Relaxed structures from a DFT study of O3 adsorbed on bare Rh(111)

They can include metastable forms and reference structures, such as a clean host or a free molecule. Learned potentials proposed many of the starting structures, and made any amorphous part.

A slab (O3Rh64), relaxed in r2SCAN+rVV10 with the first 32 atoms held:
67
Lattice="10.7142 0 0 -5.3571 9.2788 0 0 0 23" pbc="T T F"
Rh 0 1.546 5
Rh 2.679 1.546 5
Rh 5.357 1.546 5
Rh 8.036 1.546 5
Rh -1.339 3.866 5
Rh 1.339 3.866 5
Rh 4.018 3.866 5
Rh 6.696 3.866 5
Rh -2.679 6.186 5
Rh 0 6.186 5
Rh 2.679 6.186 5
Rh 5.357 6.186 5
Rh -4.018 8.506 5
Rh -1.339 8.506 5
Rh 1.339 8.506 5
Rh 4.018 8.506 5
Rh 1.339 0.773 7.187
Rh 4.018 0.773 7.187
Rh 6.696 0.773 7.187
Rh 9.375 0.773 7.187
Rh 0 3.093 7.187
Rh 2.679 3.093 7.187
Rh 5.357 3.093 7.187
Rh 8.036 3.093 7.187
Rh -1.339 5.413 7.187
Rh 1.339 5.413 7.187
Rh 4.018 5.413 7.187
Rh 6.696 5.413 7.187
Rh -2.679 7.732 7.187
Rh 0 7.732 7.187
Rh 2.679 7.732 7.187
Rh 5.357 7.732 7.187
Rh 0.009 0.006 9.332
Rh 8.022 0.001 9.318
Rh -1.337 2.336 9.337
Rh 1.34 2.324 9.333
Rh 4.017 2.318 9.334
Rh 6.7 2.324 9.343
Rh -2.679 4.643 9.305
Rh 2.673 4.64 9.341
Rh 5.365 4.638 9.341
Rh 1.312 6.946 9.349
Rh -4.015 6.954 9.332
Rh -1.352 6.952 9.341
Rh 4.014 6.959 9.322
Rh -0.014 4.665 9.373
Rh -2.664 9.263 9.364
Rh -0.027 9.271 9.358
Rh 0.001 1.55 11.489
Rh 8.045 1.515 11.477
Rh 2.672 1.558 11.493
Rh 5.357 1.569 11.492
Rh 1.345 3.859 11.496
Rh 4.019 3.863 11.492
Rh -2.736 6.197 11.535
Rh 2.698 6.185 11.489
Rh 5.307 6.218 11.474
Rh -4.025 8.506 11.489
Rh 1.398 8.533 11.464
Rh 4.027 8.518 11.477
Rh -1.298 3.837 11.567
Rh 6.65 3.843 11.582
Rh 0.043 6.227 11.599
Rh -1.326 8.498 11.609
O -2.668 4.622 12.729
O -0.228 6.811 13.429
O -0.978 7.95 13.439

A slab (O3Rh64), relaxed in rev-vdW-DF2 with the first 32 atoms held:
67
Lattice="10.7806 0 0 -5.3903 9.3363 0 0 0 23.1426" pbc="T T F"
Rh 0 1.556 5.031
Rh 2.696 1.556 5.031
Rh 5.39 1.556 5.031
Rh 8.086 1.556 5.031
Rh -1.347 3.89 5.031
Rh 1.347 3.89 5.031
Rh 4.043 3.89 5.031
Rh 6.737 3.89 5.031
Rh -2.696 6.224 5.031
Rh 0 6.224 5.031
Rh 2.696 6.224 5.031
Rh 5.39 6.224 5.031
Rh -4.043 8.559 5.031
Rh -1.347 8.559 5.031
Rh 1.347 8.559 5.031
Rh 4.043 8.559 5.031
Rh 1.347 0.778 7.232
Rh 4.043 0.778 7.232
Rh 6.737 0.778 7.232
Rh 9.433 0.778 7.232
Rh 0 3.112 7.232
Rh 2.696 3.112 7.232
Rh 5.39 3.112 7.232
Rh 8.086 3.112 7.232
Rh -1.347 5.447 7.232
Rh 1.347 5.447 7.232
Rh 4.043 5.447 7.232
Rh 6.738 5.447 7.232
Rh -2.696 7.78 7.232
Rh 0 7.78 7.232
Rh 2.696 7.78 7.232
Rh 5.39 7.78 7.232
Rh -1.35 2.345 9.393
Rh 1.346 2.335 9.397
Rh 4.039 2.335 9.395
Rh 6.732 2.337 9.392
Rh -2.697 4.689 9.417
Rh -0.006 4.686 9.41
Rh 2.69 4.671 9.394
Rh 5.387 4.671 9.395
Rh -4.023 6.993 9.425
Rh -1.354 7.006 9.375
Rh 1.329 6.998 9.411
Rh 4.041 7.003 9.397
Rh -5.376 9.328 9.39
Rh -2.678 9.323 9.425
Rh -0.019 9.327 9.417
Rh 2.684 9.333 9.392
Rh -0.004 1.552 11.557
Rh 2.68 1.581 11.562
Rh 5.396 1.581 11.561
Rh 8.089 1.554 11.553
Rh -1.35 3.857 11.558
Rh 1.345 3.887 11.559
Rh 4.033 3.896 11.562
Rh 6.719 3.872 11.561
Rh -2.724 6.188 11.627
Rh -0.015 6.233 11.604
Rh 2.697 6.228 11.559
Rh 5.361 6.225 11.562
Rh -4.066 8.572 11.562
Rh -1.331 8.601 11.627
Rh 1.375 8.577 11.558
Rh 4.044 8.564 11.557
O -2.14 6.082 13.508
O -0.948 8.147 13.508
O -0.795 6.683 13.584

A slab (O3Rh64), relaxed in vdW-DF2 with the first 32 atoms held:
67
Lattice="11.1738 0 0 -5.5869 9.6768 0 0 0 23.9867" pbc="T T F"
Rh 0 1.612 5.214
Rh 2.794 1.612 5.214
Rh 5.587 1.612 5.214
Rh 8.381 1.612 5.214
Rh -1.396 4.032 5.214
Rh 1.396 4.032 5.214
Rh 4.19 4.032 5.214
Rh 6.983 4.032 5.214
Rh -2.794 6.451 5.214
Rh 0 6.451 5.214
Rh 2.794 6.451 5.214
Rh 5.587 6.451 5.214
Rh -4.19 8.871 5.214
Rh -1.396 8.871 5.214
Rh 1.396 8.871 5.214
Rh 4.19 8.871 5.214
Rh 1.396 0.806 7.495
Rh 4.19 0.806 7.495
Rh 6.983 0.806 7.495
Rh 9.777 0.806 7.495
Rh 0 3.226 7.495
Rh 2.794 3.226 7.495
Rh 5.587 3.226 7.495
Rh 8.381 3.226 7.495
Rh -1.396 5.645 7.495
Rh 1.396 5.645 7.495
Rh 4.19 5.645 7.495
Rh 6.983 5.645 7.495
Rh -2.794 8.064 7.495
Rh 0 8.064 7.495
Rh 2.794 8.064 7.495
Rh 5.587 8.064 7.495
Rh 0.013 0.007 9.729
Rh 8.367 0 9.71
Rh -1.394 2.438 9.735
Rh 1.396 2.424 9.73
Rh 4.189 2.416 9.73
Rh 6.988 2.423 9.739
Rh -2.794 4.842 9.704
Rh 2.786 4.838 9.739
Rh 5.594 4.836 9.738
Rh -1.41 7.248 9.739
Rh 4.183 7.258 9.717
Rh 6.986 7.251 9.729
Rh -0.017 4.872 9.782
Rh 1.365 7.242 9.751
Rh -2.771 9.656 9.773
Rh -0.033 9.666 9.763
Rh 1.472 8.906 11.944
Rh 0.002 1.615 11.979
Rh 2.785 1.627 11.984
Rh 5.585 1.638 11.981
Rh 8.391 1.574 11.965
Rh 1.405 4.023 11.992
Rh 4.191 4.028 11.987
Rh 2.815 6.448 11.978
Rh -2.868 6.481 12.027
Rh 5.524 6.488 11.962
Rh -4.198 8.867 11.983
Rh 4.205 8.885 11.966
Rh -1.319 3.985 12.079
Rh 6.904 3.989 12.088
Rh 0.055 6.503 12.119
Rh -1.388 8.866 12.134
O 8.387 4.811 13.179
O -0.25 7.095 14
O -1.009 8.295 14.011

A slab (O3Rh64), relaxed in rev-vdW-DF2 with the first 32 atoms held:
67
Lattice="10.7806 0 0 -5.3903 9.3363 0 0 0 23.1426" pbc="T T F"
Rh 0 1.556 5.031
Rh 2.696 1.556 5.031
Rh 5.39 1.556 5.031
Rh 8.086 1.556 5.031
Rh -1.347 3.89 5.031
Rh 1.347 3.89 5.031
Rh 4.043 3.89 5.031
Rh 6.737 3.89 5.031
Rh -2.696 6.224 5.031
Rh 0 6.224 5.031
Rh 2.696 6.224 5.031
Rh 5.39 6.224 5.031
Rh -4.043 8.559 5.031
Rh -1.347 8.559 5.031
Rh 1.347 8.559 5.031
Rh 4.043 8.559 5.031
Rh 1.347 0.778 7.232
Rh 4.043 0.778 7.232
Rh 6.737 0.778 7.232
Rh 9.433 0.778 7.232
Rh 0 3.112 7.232
Rh 2.696 3.112 7.232
Rh 5.39 3.112 7.232
Rh 8.086 3.112 7.232
Rh -1.347 5.447 7.232
Rh 1.347 5.447 7.232
Rh 4.043 5.447 7.232
Rh 6.738 5.447 7.232
Rh -2.696 7.78 7.232
Rh 0 7.78 7.232
Rh 2.696 7.78 7.232
Rh 5.39 7.78 7.232
Rh 2.692 0.001 9.383
Rh 5.387 -0.001 9.397
Rh 10.766 0.012 9.406
Rh 1.339 2.346 9.383
Rh 4.032 2.345 9.394
Rh 6.733 2.336 9.393
Rh 9.425 2.338 9.388
Rh -2.69 4.666 9.411
Rh -0.003 4.685 9.415
Rh 2.676 4.688 9.432
Rh 5.383 4.675 9.393
Rh -1.347 7.003 9.396
Rh 1.334 7.009 9.373
Rh 4.02 6.994 9.416
Rh 6.725 7.003 9.397
Rh 2.678 9.329 9.416
Rh -1.398 8.576 11.546
Rh -0.004 1.537 11.643
Rh 2.73 1.531 11.554
Rh 8.027 1.538 11.557
Rh 5.38 1.573 11.558
Rh -1.378 3.912 11.648
Rh 1.361 3.871 11.633
Rh 4.042 3.87 11.56
Rh 6.743 3.891 11.561
Rh -2.703 6.221 11.56
Rh 2.737 6.198 11.634
Rh 5.415 6.227 11.564
Rh -0.001 6.282 11.618
Rh -4.054 8.575 11.555
Rh 1.349 8.556 11.626
Rh 4.063 8.588 11.555
O -0.028 3.113 12.86
O 0.893 7.282 13.225
O 2.104 6.565 13.459

A slab (O3Rh64), relaxed in vdW-DF2 with the first 32 atoms held:
67
Lattice="11.1738 0 0 -5.5869 9.6768 0 0 0 23.9867" pbc="T T F"
Rh 0 1.612 5.214
Rh 2.794 1.612 5.214
Rh 5.587 1.612 5.214
Rh 8.381 1.612 5.214
Rh -1.396 4.032 5.214
Rh 1.396 4.032 5.214
Rh 4.19 4.032 5.214
Rh 6.983 4.032 5.214
Rh -2.794 6.451 5.214
Rh 0 6.451 5.214
Rh 2.794 6.451 5.214
Rh 5.587 6.451 5.214
Rh -4.19 8.871 5.214
Rh -1.396 8.871 5.214
Rh 1.396 8.871 5.214
Rh 4.19 8.871 5.214
Rh 1.396 0.806 7.495
Rh 4.19 0.806 7.495
Rh 6.983 0.806 7.495
Rh 9.777 0.806 7.495
Rh 0 3.226 7.495
Rh 2.794 3.226 7.495
Rh 5.587 3.226 7.495
Rh 8.381 3.226 7.495
Rh -1.396 5.645 7.495
Rh 1.396 5.645 7.495
Rh 4.19 5.645 7.495
Rh 6.983 5.645 7.495
Rh -2.794 8.064 7.495
Rh 0 8.064 7.495
Rh 2.794 8.064 7.495
Rh 5.587 8.064 7.495
Rh 2.79 0 9.717
Rh 11.158 0.015 9.744
Rh 1.388 2.435 9.72
Rh 4.178 2.431 9.73
Rh 6.981 2.421 9.727
Rh 9.771 2.424 9.729
Rh 5.58 4.845 9.729
Rh -1.392 7.254 9.734
Rh 1.382 7.264 9.708
Rh 6.971 7.258 9.734
Rh 0 9.673 9.734
Rh -2.784 4.835 9.751
Rh -0.002 4.855 9.76
Rh 2.771 4.864 9.778
Rh 4.163 7.245 9.758
Rh 2.776 9.667 9.758
Rh 2.842 1.577 11.968
Rh 5.577 1.631 11.978
Rh 8.308 1.585 11.973
Rh 4.192 4.001 11.982
Rh 6.992 4.03 11.982
Rh -2.8 6.446 11.983
Rh 5.622 6.452 11.983
Rh -4.201 8.891 11.974
Rh -1.456 8.885 11.959
Rh 4.218 8.905 11.973
Rh -0.003 1.554 12.093
Rh 1.45 4.022 12.076
Rh -1.463 4.079 12.099
Rh 2.862 6.408 12.074
Rh -0.003 6.522 12.051
Rh 1.399 8.879 12.062
O -0.03 3.227 13.231
O 0.942 7.554 13.674
O 2.202 6.809 13.922
